Relaxed point defects in K3Au3Sb2 (R-3m)

Each is one defect in a periodic cell, named by the atoms that it adds and removes. Nearby atoms may have rearranged, and its site needn't be the most stable one. Unless it was free, the lattice is the bulk crystal's, which may come from another functional.

One Au vacancy (Au23K24Sb16, net moment 1 μB), relaxed in r2SCAN:
63
Lattice="6.2548 10.8337 0 6.2548 -10.8337 0 0 28.8899 -14.4373" pbc="T T T"
K 9.382 23.45 -14.359
Sb 6.252 25.279 -12.808
Sb 3.127 30.69 -12.799
Sb 9.382 30.678 -12.802
Sb 6.258 36.113 -12.808
K 6.247 21.656 -12.569
K 3.127 27.088 -12.558
K 9.382 27.076 -12.614
K 6.263 32.489 -12.569
Au 7.818 13.554 -10.827
Au 6.255 16.251 -10.828
Au 4.691 18.948 -10.829
Au 7.823 18.961 -10.814
Au 10.941 18.961 -10.814
Au 3.127 21.667 -10.828
Au 9.382 21.667 -10.828
Au 4.691 24.387 -10.827
Au 7.823 24.374 -10.842
Au 10.941 24.374 -10.842
Au 6.255 27.084 -10.828
Au 7.818 29.781 -10.829
K 6.263 10.845 -9.087
K 3.127 16.247 -9.098
K 6.247 21.679 -9.087
K 9.382 16.259 -9.042
Sb 3.127 12.645 -8.857
Sb 9.382 12.657 -8.854
Sb 6.258 7.222 -8.848
Sb 6.252 18.056 -8.848
K 9.382 19.885 -7.297
K 6.248 3.624 -7.17
K 9.382 9.027 -7.177
K 6.261 14.458 -7.17
Sb 6.256 10.834 -5.583
Sb 3.127 16.254 -5.588
Sb 6.254 21.668 -5.583
Sb 9.382 16.331 -5.493
K 6.235 7.231 -5.338
K 3.127 12.627 -5.35
K 9.382 12.663 -5.346
K 6.275 18.065 -5.338
Au 7.807 -0.916 -3.595
Au 6.255 1.806 -3.609
Au 4.703 4.527 -3.624
Au 7.823 4.515 -3.609
Au 10.941 4.515 -3.609
Au 9.382 7.222 -3.609
Au 4.703 9.918 -3.595
Au 7.823 9.929 -3.61
Au 10.941 9.929 -3.61
Au 6.255 12.639 -3.609
Au 7.807 15.36 -3.624
K 6.275 -3.62 -1.881
K 3.127 1.818 -1.869
K 9.382 1.782 -1.872
K 6.235 7.213 -1.881
Sb 9.382 -1.886 -1.725
Sb 6.254 -7.223 -1.636
Sb 3.127 -1.809 -1.631
Sb 6.256 3.611 -1.636
K 6.261 -0.013 -0.049
K 9.382 5.418 -0.041
K 6.248 10.821 -0.049
